Relaxed structures from a DFT study of an N vacancy near the interface of Si3N4 on the polar faces of GaN

They can include metastable forms and reference structures, such as a clean host or a free molecule. Learned potentials proposed many of the starting structures, and made any amorphous part.

A reaction's end (Ga75H22N145Si50, charge +2), relaxed in r2SCAN:
292
Lattice="11.4786 0 0 -0.4415 11.4701 0 -0.2932 -0.2245 23.9293" pbc="T T T"
H 7.237 10.31 0.024
N 10.159 1.236 0.441
N 0.033 6.63 0.544
N 9.185 4.405 0.683
N 1.683 0.437 0.848
N 6.993 1.973 0.805
N 3.837 2.717 0.835
N 0.761 3.568 0.833
N 6.131 4.987 0.761
N 2.166 8.86 0.829
N 10.537 9.637 0.773
N 4.302 11.095 0.784
N 3.057 5.779 0.903
N 8.305 7.358 0.928
N 5.267 8.085 0.907
N 7.417 10.411 1.014
Ga 8.744 2.502 1.229
Ga 0.397 1.685 1.342
Ga 1.773 7.034 1.35
Ga 10.14 7.84 1.326
Ga 9.235 10.982 1.292
Ga 6.525 0.281 1.427
Ga 3.372 0.909 1.436
Ga 5.686 3.176 1.387
Ga 10.95 4.877 1.405
Ga 7.85 5.557 1.441
Ga 4.761 6.258 1.38
Ga 0.835 10.187 1.366
Ga 2.575 4.075 1.451
Ga 7.013 8.623 1.536
Ga 3.91 9.35 1.47
N 0.354 1.743 3.33
N 8.797 2.507 3.262
N 10.966 4.835 3.333
N 1.688 7.094 3.349
N 10.104 7.85 3.302
N 9.221 10.94 3.287
N 6.532 0.201 3.394
N 3.472 0.951 3.399
N 5.65 3.265 3.361
N 2.566 4.001 3.404
N 7.874 5.551 3.373
N 4.814 6.323 3.408
N 3.909 9.367 3.426
N 0.814 10.125 3.353
N 7.003 8.618 3.475
Ga 7.017 2.004 3.933
Ga 3.007 5.803 3.946
Ga 5.233 8.091 3.917
Ga 1.677 0.456 3.967
Ga 10.092 1.242 3.974
Ga 3.898 2.738 4.01
Ga 0.795 3.509 3.981
Ga 9.214 4.264 3.967
Ga 6.113 5.021 3.995
Ga -0.058 6.6 4.001
Ga 8.364 7.325 3.989
Ga 2.104 8.861 3.998
Ga 10.528 9.65 3.956
Ga 7.464 10.45 3.977
Ga 4.347 11.178 4.031
N 10.091 1.228 5.944
N 7.012 1.983 5.916
N 0.799 3.509 5.942
N 9.211 4.278 5.924
N 6.126 5.03 5.947
N 3.009 5.81 5.928
N 8.34 7.335 5.939
H 5.26 8.16 5.891
N 10.52 9.644 5.924
N 7.452 10.427 5.939
N 1.686 0.456 5.951
N 3.903 2.751 5.969
N -0.065 6.58 5.953
N 2.124 8.866 5.955
N 4.352 11.168 5.982
Ga 6.566 0.222 6.608
Ga 3.426 0.993 6.623
Ga 0.373 1.733 6.622
Ga 8.767 2.495 6.584
Ga 5.681 3.206 6.594
Ga 2.546 3.996 6.601
Ga 10.974 4.784 6.591
Ga 7.896 5.542 6.574
Ga 1.698 7.08 6.605
Ga 10.129 7.875 6.604
Ga 7.197 8.685 6.619
Ga 0.778 10.167 6.622
Ga 9.237 10.934 6.612
Ga 4.719 6.05 6.667
Ga 3.739 9.525 6.669
N 8.758 2.495 8.531
N 5.666 3.238 8.535
N 10.992 4.788 8.536
N 7.879 5.562 8.497
N 4.787 6.289 8.533
N 1.714 7.087 8.533
N 10.104 7.904 8.543
N 6.986 8.623 8.496
N 3.895 9.352 8.535
N 6.547 0.195 8.555
N 3.446 0.963 8.568
N 0.387 1.725 8.588
N 2.577 4.018 8.55
N 0.815 10.143 8.582
N 9.211 10.905 8.562
Ga 9.211 4.293 9.138
Ga -0.063 6.593 9.149
Ga 8.343 7.337 9.136
Ga 5.232 8.08 9.145
Ga 10.086 1.228 9.205
Ga 6.998 1.983 9.201
Ga 3.896 2.749 9.23
Ga 6.147 5.001 9.182
Ga 2.987 5.793 9.223
Ga 2.113 8.85 9.245
Ga 7.445 10.415 9.208
Ga 4.325 11.159 9.198
Ga 1.702 0.441 9.29
Ga 0.828 3.509 9.253
Ga 10.542 9.68 9.302
N 8.34 7.377 11.033
N 10.059 1.239 11.134
N 9.197 4.34 11.051
N 6.139 4.982 11.111
N 3.006 5.799 11.146
N -0.06 6.632 11.057
N 5.244 8.043 11.06
N 4.277 11.087 11.113
N 6.991 1.96 11.154
N 3.895 2.752 11.17
N 0.827 3.524 11.237
N 2.148 8.829 11.179
N 7.426 10.392 11.155
N 1.711 0.42 11.253
N 10.551 9.74 11.315
Ga 6.474 0.158 11.73
Ga 8.774 2.564 11.707
Ga 10.96 4.864 11.668
Ga 7.872 5.62 11.731
Ga 4.796 6.248 11.719
Ga 10.092 7.896 11.742
Ga 6.996 8.585 11.713
Ga 5.663 3.209 11.794
Ga 1.672 7.047 11.831
Ga 3.933 9.279 11.769
Ga 3.476 0.958 11.876
Ga 0.349 1.705 11.858
Ga 2.602 4.044 11.94
Ga 9.125 11.001 11.892
Ga 0.929 10.102 12.027
H 3.694 1.093 13.442
H 0.214 1.503 13.39
N 6.105 0 13.554
N 8.947 2.948 13.55
N 10.795 5.196 13.589
N 8.083 5.773 13.635
N 5.017 6.098 13.602
N 9.998 7.816 13.63
N 6.984 8.277 13.589
N 1.403 7.122 13.74
N 4.063 8.679 13.738
N 2.956 4.273 13.8
N 9.034 -0.018 13.926
N 5.585 3.127 13.867
H -0.015 4.529 14.014
N 1.567 9.81 13.952
H 6.557 3.38 14.086
Si 9.151 4.569 14.09
H 4.266 9.613 14.13
Si 8.403 7.417 14.157
Si 5.499 7.605 14.203
Si -0.216 6.832 14.273
Si 4.561 4.645 14.365
H 0.454 2.652 14.46
Si 2.385 8.33 14.487
H 9.333 10.957 14.484
Si 5.623 1.328 14.603
Si 6.968 11.162 14.622
Si 8.847 1.71 14.715
N 0.554 3.4 15.15
N 7.273 1.363 15.286
Si 2.179 3.901 15.273
Si 0.897 10.594 15.251
N 1.526 0.801 15.502
N 10.672 10.639 15.673
N 3.376 2.733 15.846
N 9.205 4.32 15.754
N 4.665 0.455 15.905
N 10.106 1.831 15.906
N 5.697 7.642 15.908
N 8.471 7.853 15.857
N 6.594 10.164 15.927
N -0.384 6.783 16.017
N 4.716 4.827 16.09
Si 10.619 3.455 16.179
N 2.81 8.037 16.167
Si -0.097 0.797 16.283
Si 3.025 1.171 16.279
H 9.038 5.104 16.37
N 1.958 5.251 16.397
Si 7.042 8.579 16.449
Si 9.808 7.578 16.902
Si 4.378 7.921 16.905
N 1.291 10.018 16.889
Si 5.277 10.856 16.924
Si 4.545 3.335 16.986
H 6.438 2.062 17.079
Si 3.452 5.387 17.206
Si 0.506 5.746 17.157
Si -0.362 10.188 17.295
N 4.251 9.571 17.531
N 11.08 4.203 17.618
Si 2.513 9.164 17.604
N 5.702 2.355 17.727
H 6.81 6.038 17.843
N 2.597 1.344 17.927
N 10.305 8.908 17.941
N -0.14 0.306 18.002
N 9.399 6.426 18.09
N 4.067 6.692 18.104
N 6.859 0.11 18.176
N 3.501 3.995 18.201
N 7.088 8.758 18.158
H 2.048 0.603 18.337
H 8.749 2.132 18.643
N 0.608 6.741 18.592
Si 7.928 5.983 18.798
Si 2.672 2.724 18.936
Si 7.377 10.351 18.885
N 9.645 2.197 19.121
Si 10.066 3.878 19.056
Si 5.922 1.263 19.155
N 8.358 4.418 19.34
N 2.111 8.846 19.338
Si 10.364 0.676 19.413
Si 10.568 6.505 19.374
N 8.983 10.663 19.507
Si 10.115 9.289 19.645
Si 6.504 8.115 19.722
Si 4.278 6.271 19.828
Si 1.61 7.263 19.941
N 4.983 -0.074 19.96
N 1.297 3.021 19.965
N 3.807 2.296 20.13
N 10.93 4.972 20.083
N 5.432 4.896 20.178
N 2.568 5.854 20.276
N 7.501 6.852 20.254
N 9.902 7.765 20.323
N 4.896 7.916 20.278
N 6.643 9.745 20.324
N 6.401 2.464 20.377
Si 7.117 4.029 20.434
N 2.146 0.312 20.511
Si 1.13 4.649 20.609
N -0.025 9.881 20.604
Si 1.719 10.057 20.585
Si 3.778 0.735 20.795
Si 4.897 3.36 20.755
Si 4.784 9.724 20.806
Si 1.132 1.591 21.05
N 10.991 0.931 21.134
H -0.386 10.693 21.12
Si 8.695 7.369 21.471
H 0.168 8.232 21.524
N 0.71 7.368 21.568
N 3.139 9.866 21.685
Si 7.264 10.085 21.919
N 8.365 0.278 22.146
N 7.364 4.299 22.177
N 0.782 4.828 22.325
N 8.205 8.736 22.34
H 7.555 0.832 22.449
N 4.518 3.635 22.418
N 9.549 6.025 22.371
N 5.534 10.135 22.418
N 4.079 0.934 22.478
Si 9.804 1.257 22.478
N 1.673 2.294 22.54
N 10.12 3.032 22.52
H 5.491 6.13 22.572
Si -0.16 6.235 22.635
Si 8.972 4.395 22.827
Si 5.788 4.726 22.926
Si 4.051 10.821 22.95
Si 3.426 2.404 23.035
Si 0.38 3.349 23.033
H 1.934 8.634 23.735
H 10.169 9.394 23.68
H 7.959 7.299 23.844
H 5.016 7.923 23.815

A reaction's end (Ga75H22N145Si50, charge +2), relaxed in r2SCAN:
292
Lattice="11.4786 0 0 -0.4415 11.4701 0 -0.2932 -0.2245 23.9293" pbc="T T T"
H 7.235 10.333 0.017
N 10.159 1.24 0.439
N 0.03 6.633 0.535
N 9.191 4.405 0.675
N 1.683 0.444 0.844
N 6.998 1.972 0.789
N 3.837 2.718 0.826
N 0.758 3.57 0.826
N 6.133 4.99 0.759
N 2.164 8.87 0.812
N 10.536 9.644 0.769
N 4.304 11.101 0.779
N 3.057 5.784 0.944
N 8.307 7.366 0.912
N 5.266 8.086 0.905
N 7.418 10.419 1.008
Ga 8.745 2.504 1.228
Ga 0.395 1.688 1.344
Ga 1.763 7.051 1.334
Ga 10.14 7.847 1.323
Ga 9.235 10.988 1.293
Ga 6.526 0.286 1.428
Ga 3.371 0.911 1.435
Ga 5.688 3.169 1.368
Ga 2.57 4.063 1.439
Ga 10.952 4.881 1.402
Ga 7.862 5.566 1.42
Ga 4.768 6.262 1.371
Ga 0.833 10.195 1.363
Ga 7.016 8.631 1.523
Ga 3.907 9.356 1.459
N 0.351 1.748 3.33
N 8.794 2.512 3.26
N 5.649 3.25 3.34
N 10.971 4.84 3.33
N 7.894 5.559 3.348
N 1.666 7.116 3.325
N 10.101 7.859 3.296
N 0.811 10.134 3.348
N 9.221 10.947 3.285
N 6.531 0.204 3.393
N 3.47 0.958 3.396
N 2.558 3.986 3.388
N 4.813 6.32 3.443
N 3.898 9.381 3.406
N 7.011 8.628 3.456
Ga 7.018 2.001 3.942
Ga 6.161 4.98 3.947
Ga 2.948 5.794 3.883
Ga 5.242 8.146 3.936
Ga 1.675 0.462 3.97
Ga 10.09 1.247 3.978
Ga 3.898 2.74 4.012
Ga 0.792 3.509 3.991
Ga 9.223 4.267 3.967
Ga -0.068 6.609 4.002
Ga 8.364 7.334 3.987
Ga 2.099 8.872 3.998
Ga 10.527 9.657 3.957
Ga 7.466 10.456 3.978
Ga 4.342 11.186 4.031
N 1.687 0.466 5.95
N 10.09 1.236 5.945
N 6.995 2.013 5.921
N 0.825 3.532 5.948
N 9.211 4.287 5.923
N 6.115 5.08 5.913
N 3.039 5.847 5.89
Ga 4.84 6.533 5.86
N 8.35 7.343 5.935
N 10.521 9.653 5.923
N 7.44 10.425 5.939
N 3.907 2.76 5.965
N -0.059 6.588 5.952
N 2.116 8.878 5.951
N 4.349 11.158 5.981
Ga 6.558 0.237 6.602
Ga 3.431 0.996 6.621
Ga 0.381 1.751 6.62
Ga 8.76 2.504 6.583
Ga 5.662 3.28 6.591
Ga 2.598 4.052 6.595
Ga 10.98 4.792 6.589
Ga 7.884 5.554 6.566
Ga 1.715 7.084 6.595
Ga 10.13 7.884 6.603
Ga 7.149 8.663 6.601
Ga 3.774 9.473 6.645
Ga 0.782 10.176 6.622
Ga 9.23 10.935 6.61
H 4.686 6.005 7.757
N 6.544 0.194 8.55
N 8.756 2.497 8.53
N 5.667 3.244 8.535
N 10.992 4.791 8.535
N 7.874 5.56 8.496
N 1.715 7.083 8.531
N 10.1 7.906 8.542
N 6.98 8.617 8.493
N 3.893 9.346 8.53
N 3.446 0.968 8.567
N 0.386 1.725 8.586
N 2.577 4.025 8.55
N 0.815 10.144 8.582
N 9.208 10.905 8.56
N 4.775 6.251 8.736
Ga 9.213 4.294 9.135
Ga -0.066 6.598 9.147
Ga 8.339 7.336 9.134
Ga 10.083 1.228 9.2
Ga 6.994 1.979 9.194
Ga 3.896 2.754 9.23
Ga 0.827 3.507 9.245
Ga 6.178 4.967 9.234
Ga 5.232 8.096 9.159
Ga 2.113 8.849 9.242
Ga 7.442 10.412 9.2
Ga 4.321 11.156 9.19
Ga 1.702 0.442 9.287
Ga 2.939 5.778 9.28
Ga 10.54 9.682 9.299
N 8.337 7.374 11.034
N 10.057 1.238 11.132
N 9.197 4.34 11.05
N -0.063 6.633 11.057
N 5.241 8.04 11.072
N 4.275 11.083 11.108
N 6.989 1.956 11.152
N 3.895 2.752 11.174
N 0.826 3.521 11.235
N 6.148 4.969 11.152
N 2.989 5.795 11.189
N 2.146 8.827 11.179
N 7.424 10.387 11.15
N 1.71 0.42 11.251
N 10.55 9.74 11.314
Ga 6.472 0.154 11.726
Ga 8.772 2.563 11.705
Ga 10.96 4.863 11.666
Ga 7.879 5.619 11.745
Ga 4.792 6.242 11.731
Ga 10.089 7.896 11.742
Ga 6.995 8.583 11.717
Ga 5.663 3.197 11.811
Ga 1.662 7.051 11.845
Ga 3.93 9.278 11.774
Ga 3.475 0.955 11.873
Ga 0.346 1.704 11.855
Ga 9.123 10.999 11.887
Ga 2.596 4.035 11.955
Ga 0.928 10.102 12.024
H 3.694 1.087 13.439
H 0.211 1.504 13.388
N 6.106 -0.001 13.552
N 8.946 2.946 13.551
N 10.796 5.194 13.59
N 8.087 5.773 13.646
N 5.014 6.096 13.614
N 9.998 7.817 13.631
N 6.985 8.275 13.594
N 4.062 8.678 13.744
N 2.956 4.266 13.811
N 1.4 7.123 13.751
N 9.035 -0.021 13.925
N 5.584 3.12 13.878
H -0.011 4.53 14.015
N 1.569 9.81 13.952
H 6.557 3.375 14.096
Si 9.154 4.566 14.095
H 4.266 9.613 14.135
Si 8.405 7.418 14.161
Si 5.499 7.604 14.208
Si -0.219 6.832 14.277
Si 4.56 4.641 14.373
H 0.454 2.651 14.462
Si 2.384 8.332 14.492
H 9.334 10.955 14.481
Si 5.625 1.324 14.605
Si 6.969 11.159 14.62
Si 8.848 1.707 14.714
N 0.554 3.396 15.154
N 7.275 1.358 15.288
Si 2.178 3.895 15.281
Si 0.898 10.594 15.25
N 1.527 0.8 15.504
N 10.673 10.637 15.673
N 9.206 4.315 15.757
N 4.666 0.452 15.907
N 10.106 1.827 15.907
N 3.375 2.731 15.856
N 5.698 7.64 15.913
N 8.473 7.854 15.86
N 6.594 10.162 15.927
N -0.386 6.78 16.02
N 4.718 4.824 16.097
Si 10.619 3.451 16.182
N 2.81 8.036 16.172
Si -0.096 0.796 16.283
Si 3.026 1.168 16.283
H 9.041 5.102 16.372
N 1.958 5.248 16.403
Si 7.043 8.579 16.45
Si 9.808 7.577 16.904
Si 4.379 7.92 16.909
N 1.292 10.019 16.89
Si 5.278 10.854 16.924
Si 4.545 3.332 16.992
H 6.438 2.059 17.078
Si 3.452 5.385 17.21
Si 0.505 5.743 17.159
Si -0.361 10.187 17.295
N 4.252 9.57 17.535
N 11.08 4.201 17.62
Si 2.514 9.164 17.605
N 5.704 2.352 17.729
H 6.81 6.035 17.841
N 2.599 1.339 17.931
N 10.308 8.907 17.943
N -0.14 0.305 18.002
N 9.399 6.425 18.091
N 4.067 6.691 18.107
N 6.863 0.108 18.175
N 3.502 3.994 18.206
N 7.09 8.756 18.159
H 2.049 0.6 18.341
H 8.749 2.131 18.644
N 0.608 6.74 18.593
Si 7.928 5.981 18.796
Si 2.67 2.722 18.936
Si 7.38 10.349 18.885
N 9.645 2.195 19.122
Si 10.067 3.876 19.057
Si 5.927 1.26 19.154
N 8.359 4.416 19.34
N 2.112 8.845 19.339
Si 10.364 0.674 19.412
Si 10.568 6.504 19.374
N 8.984 10.661 19.509
Si 10.117 9.288 19.646
Si 6.504 8.114 19.722
Si 4.279 6.27 19.829
Si 1.61 7.262 19.94
N 4.985 -0.074 19.959
N 1.294 3.019 19.962
N 3.801 2.298 20.135
N 10.93 4.971 20.084
N 5.433 4.896 20.179
N 2.569 5.853 20.277
N 7.5 6.85 20.252
N 9.903 7.763 20.322
N 4.897 7.915 20.28
N 6.644 9.743 20.323
N 6.399 2.463 20.376
Si 7.116 4.028 20.432
N 2.146 0.31 20.511
Si 1.131 4.648 20.607
N -0.024 9.879 20.606
Si 1.719 10.056 20.585
Si 3.778 0.734 20.792
Si 4.896 3.36 20.753
Si 4.785 9.724 20.804
Si 1.132 1.589 21.047
N 10.991 0.929 21.133
H -0.385 10.693 21.12
Si 8.694 7.366 21.467
H 0.17 8.233 21.523
N 0.71 7.367 21.567
N 3.141 9.866 21.685
Si 7.266 10.082 21.917
N 8.367 0.275 22.147
N 7.364 4.298 22.175
N 0.784 4.828 22.325
N 8.205 8.732 22.337
N 4.517 3.638 22.417
N 9.548 6.022 22.364
N 5.536 10.134 22.416
H 7.559 0.824 22.465
N 4.081 0.935 22.473
Si 9.805 1.255 22.476
N 1.673 2.294 22.536
N 10.121 3.03 22.512
H 5.491 6.133 22.571
Si -0.163 6.234 22.629
Si 8.974 4.393 22.82
Si 5.789 4.727 22.92
Si 4.054 10.824 22.946
Si 3.425 2.403 23.027
Si 0.378 3.348 23.027
H 1.93 8.652 23.717
H 10.168 9.402 23.676
H 7.966 7.317 23.83
H 5.013 7.915 23.812

A reaction's end (Ga75H22N145Si50, charge +2), relaxed in HSE06:
292
Lattice="11.4786 0 0 -0.4415 11.4701 0 -0.2932 -0.2245 23.9293" pbc="T T T"
H 7.238 10.31 0.024
N 10.16 1.236 0.441
N 0.03 6.63 0.537
N 9.186 4.405 0.679
N 6.995 1.972 0.827
N 3.838 2.718 0.832
N 0.761 3.568 0.829
N 6.132 4.987 0.758
N 2.164 8.86 0.836
N 10.536 9.638 0.782
N 4.304 11.092 0.777
N 1.684 0.436 0.869
N 3.055 5.779 0.924
N 8.308 7.359 0.929
N 5.267 8.084 0.916
N 7.418 10.409 1.012
Ga 8.746 2.502 1.23
Ga 0.398 1.687 1.343
Ga 10.141 7.839 1.33
Ga 9.234 10.982 1.295
Ga 6.526 0.277 1.429
Ga 3.376 0.909 1.434
Ga 5.685 3.178 1.387
Ga 10.951 4.877 1.399
Ga 7.851 5.558 1.437
Ga 4.762 6.255 1.383
Ga 1.77 7.034 1.351
Ga 0.834 10.187 1.376
Ga 2.574 4.071 1.451
Ga 7.016 8.623 1.539
Ga 3.909 9.351 1.471
N 0.352 1.744 3.331
N 8.798 2.507 3.264
N 10.966 4.835 3.329
N 10.104 7.849 3.306
N 9.22 10.939 3.29
N 6.532 0.197 3.397
N 3.475 0.95 3.4
N 5.65 3.266 3.363
N 2.565 3.998 3.405
N 7.874 5.551 3.371
N 4.816 6.321 3.411
N 1.686 7.094 3.352
N 3.908 9.367 3.428
N 0.812 10.123 3.361
N 7.004 8.617 3.478
Ga 7.017 2.002 3.929
Ga 3.006 5.801 3.941
Ga 5.233 8.09 3.904
Ga 1.678 0.457 3.964
Ga 10.092 1.242 3.976
Ga 3.899 2.737 4.011
Ga 0.794 3.509 3.982
Ga 9.215 4.265 3.967
Ga 6.114 5.02 3.997
Ga -0.059 6.597 4.002
Ga 8.363 7.323 3.99
Ga 2.103 8.86 4.001
Ga 10.526 9.649 3.959
Ga 7.463 10.449 3.98
Ga 4.346 11.177 4.034
N 10.091 1.227 5.945
N 7.012 1.98 5.915
N 0.798 3.509 5.942
N 9.21 4.277 5.924
N 6.125 5.029 5.948
N 3.01 5.809 5.927
N 8.34 7.333 5.942
H 5.254 8.146 5.903
N 10.517 9.642 5.928
N 7.451 10.425 5.942
N 1.687 0.455 5.951
N 3.903 2.751 5.97
N -0.064 6.578 5.955
N 2.124 8.865 5.958
N 4.351 11.166 5.985
Ga 6.566 0.22 6.609
Ga 3.426 0.993 6.622
Ga 0.374 1.732 6.62
Ga 8.765 2.494 6.583
Ga 5.682 3.205 6.592
Ga 2.546 3.995 6.599
Ga 10.973 4.783 6.592
Ga 7.895 5.54 6.576
Ga 1.699 7.078 6.605
Ga 10.131 7.871 6.605
Ga 7.207 8.686 6.625
Ga 0.776 10.166 6.621
Ga 9.236 10.934 6.613
Ga 4.719 6.047 6.667
Ga 3.732 9.528 6.673
N 8.757 2.494 8.53
N 5.666 3.237 8.534
N 2.577 4.018 8.549
N 10.991 4.787 8.536
N 7.878 5.561 8.499
N 4.787 6.287 8.532
N 1.714 7.085 8.533
N 10.103 7.902 8.544
N 6.986 8.622 8.498
N 3.895 9.35 8.537
N 6.547 0.193 8.556
N 3.447 0.96 8.568
N 0.387 1.724 8.587
N 0.814 10.141 8.582
N 9.21 10.903 8.564
Ga 9.21 4.291 9.138
Ga -0.062 6.592 9.15
Ga 8.343 7.335 9.139
Ga 5.232 8.077 9.146
Ga 10.085 1.227 9.202
Ga 6.997 1.982 9.2
Ga 3.896 2.748 9.227
Ga 0.828 3.508 9.25
Ga 6.146 4.999 9.183
Ga 2.987 5.792 9.224
Ga 2.112 8.849 9.245
Ga 7.444 10.414 9.211
Ga 4.326 11.157 9.2
Ga 1.701 0.439 9.287
Ga 10.542 9.678 9.302
N 8.339 7.375 11.034
N 10.059 1.238 11.132
N 9.197 4.338 11.051
N 6.139 4.978 11.111
N 3.005 5.799 11.147
N -0.061 6.63 11.058
N 5.244 8.039 11.062
N 4.28 11.082 11.115
N 1.712 0.417 11.249
N 6.991 1.96 11.153
N 3.895 2.75 11.168
N 0.829 3.524 11.233
N 2.147 8.827 11.179
N 7.426 10.389 11.159
N 10.55 9.738 11.316
Ga 6.475 0.158 11.733
Ga 8.774 2.562 11.707
Ga 10.96 4.862 11.667
Ga 7.873 5.617 11.731
Ga 4.797 6.244 11.722
Ga 10.091 7.892 11.744
Ga 6.996 8.581 11.716
Ga 0.351 1.705 11.85
Ga 5.662 3.206 11.795
Ga 1.67 7.046 11.831
Ga 3.931 9.273 11.768
Ga 3.478 0.955 11.871
Ga 2.604 4.043 11.938
Ga 9.126 11.001 11.89
Ga 0.928 10.1 12.025
H 3.691 1.09 13.441
H 0.217 1.504 13.388
N 8.948 2.947 13.55
N 6.112 0.017 13.559
N 10.799 5.191 13.589
N 8.087 5.766 13.634
N 5.02 6.088 13.604
N 9.993 7.807 13.63
N 6.981 8.265 13.592
N 1.396 7.127 13.74
N 4.06 8.67 13.737
N 2.954 4.274 13.802
N 9.035 -0.011 13.932
N 5.582 3.122 13.874
H -0.016 4.527 14.018
N 1.565 9.809 13.953
H 6.551 3.379 14.091
Si 9.158 4.566 14.087
H 4.267 9.6 14.132
Si 8.4 7.408 14.159
Si 5.496 7.596 14.203
Si -0.221 6.828 14.273
Si 4.555 4.637 14.37
H 0.465 2.648 14.474
Si 2.381 8.332 14.487
H 9.332 10.969 14.49
Si 5.63 1.337 14.611
Si 6.969 11.175 14.628
Si 8.853 1.715 14.719
N 0.56 3.4 15.156
N 7.279 1.368 15.295
Si 2.182 3.908 15.278
Si 0.902 10.595 15.254
N 1.532 0.801 15.507
N 9.211 4.316 15.749
N 10.679 10.645 15.673
N 3.377 2.74 15.847
N 4.67 0.467 15.906
N 10.117 1.834 15.905
N 5.695 7.643 15.907
N 8.468 7.849 15.858
N 6.593 10.167 15.926
N -0.39 6.779 16.015
N 4.707 4.828 16.094
Si 10.624 3.457 16.178
N 2.81 8.039 16.168
Si -0.087 0.8 16.284
Si 3.03 1.178 16.281
H 9.043 5.097 16.367
N 1.953 5.253 16.404
Si 7.039 8.582 16.443
Si 9.806 7.576 16.901
Si 4.38 7.925 16.904
N 1.291 10.019 16.888
Si 5.278 10.861 16.922
Si 4.538 3.337 16.991
H 6.424 2.052 17.079
Si 3.446 5.391 17.208
Si 0.496 5.746 17.158
Si -0.361 10.19 17.294
N 4.248 9.575 17.521
N 11.075 4.211 17.617
Si 2.514 9.163 17.598
N 5.69 2.35 17.726
H 6.81 6.045 17.85
N 2.595 1.354 17.925
N 10.304 8.908 17.935
N -0.137 0.307 18
N 9.402 6.426 18.092
N 4.065 6.697 18.103
N 6.847 0.113 18.175
N 3.503 4.001 18.208
N 7.085 8.763 18.154
H 2.046 0.613 18.333
N 0.605 6.746 18.588
H 8.747 2.142 18.673
Si 7.932 5.988 18.801
Si 2.678 2.725 18.939
Si 7.372 10.356 18.879
N 9.657 2.205 19.118
Si 10.069 3.887 19.054
Si 5.907 1.27 19.155
N 8.362 4.423 19.345
N 2.115 8.845 19.332
Si 10.369 0.679 19.412
Si 10.57 6.511 19.376
N 8.982 10.669 19.496
Si 10.112 9.294 19.634
Si 6.504 8.119 19.716
Si 4.278 6.275 19.823
Si 1.607 7.264 19.932
N 4.985 -0.075 19.96
N 1.307 3.028 19.969
N 3.818 2.288 20.124
N 10.936 4.978 20.081
N 5.431 4.901 20.187
N 2.567 5.859 20.271
N 7.5 6.856 20.252
N 9.898 7.773 20.32
N 4.898 7.922 20.271
N 6.644 9.747 20.319
N 6.401 2.474 20.369
Si 7.113 4.041 20.434
N 2.144 0.315 20.504
Si 1.134 4.658 20.607
N -0.022 9.886 20.586
Si 1.721 10.059 20.572
Si 3.777 0.726 20.797
Si 4.9 3.359 20.755
Si 4.787 9.73 20.799
Si 1.136 1.597 21.046
N 10.995 0.933 21.134
H -0.38 10.697 21.101
N 0.699 7.364 21.55
Si 8.692 7.371 21.466
H 0.153 8.223 21.496
N 3.143 9.88 21.671
Si 7.268 10.083 21.913
N 8.375 0.272 22.149
N 7.365 4.3 22.175
N 0.781 4.829 22.323
N 8.199 8.733 22.338
H 7.563 0.83 22.428
N 4.519 3.63 22.416
N 9.546 6.025 22.365
N 5.537 10.137 22.409
N 4.075 0.933 22.478
Si 9.811 1.255 22.482
N 1.675 2.296 22.538
N 10.122 3.03 22.523
H 5.485 6.125 22.57
Si -0.167 6.232 22.624
Si 8.973 4.395 22.825
Si 5.788 4.722 22.921
Si 4.055 10.822 22.942
Si 3.425 2.403 23.032
Si 0.379 3.35 23.029
H 1.928 8.639 23.744
H 10.171 9.394 23.692
H 7.966 7.303 23.847
H 5.019 7.921 23.826
